Relaxed point defects in U3Rh4P4 (Immm)

Each is one defect in a periodic cell, named by the atoms that it adds and removes. Nearby atoms may have rearranged, and its site needn't be the most stable one. Unless it was free, the lattice is the bulk crystal's, which may come from another functional.

One interstitial He atom (HeP8Rh8U6, net moment 0.9 μB), relaxed in r2SCAN with the lattice free:
23
Lattice="0.0067 -7.0283 -0.0344 2.0149 -3.4841 6.4259 -8.0599 -14.0489 -0.0605" pbc="T T T"
P -6.022 -15.974 -0.043
U -4.032 -14.053 -0.031
P -6.036 -12.137 -0.001
P -2.051 -8.957 -0.018
U -4.041 -10.525 1.251
U -0.027 -3.692 1.307
He 0.009 -1.614 1.409
Rh -6.086 -19.649 2.296
Rh -5.871 -15.485 2.312
Rh -2.028 -12.591 2.301
Rh -2.176 -8.418 2.327
P -4.037 -14.052 2.872
P -0.037 -6.855 2.929
P -6.049 -17.524 3.518
P -2.027 -10.483 3.542
Rh -4.044 -11.972 4.082
Rh -0.012 -8.993 4.056
Rh -0.03 -4.816 4.125
Rh -4.001 -16.161 4.164
U -6.038 -21.063 5.101
U -2.031 -14.027 5.149
U 1.998 -10.505 6.375
P -0.03 -8.61 6.398
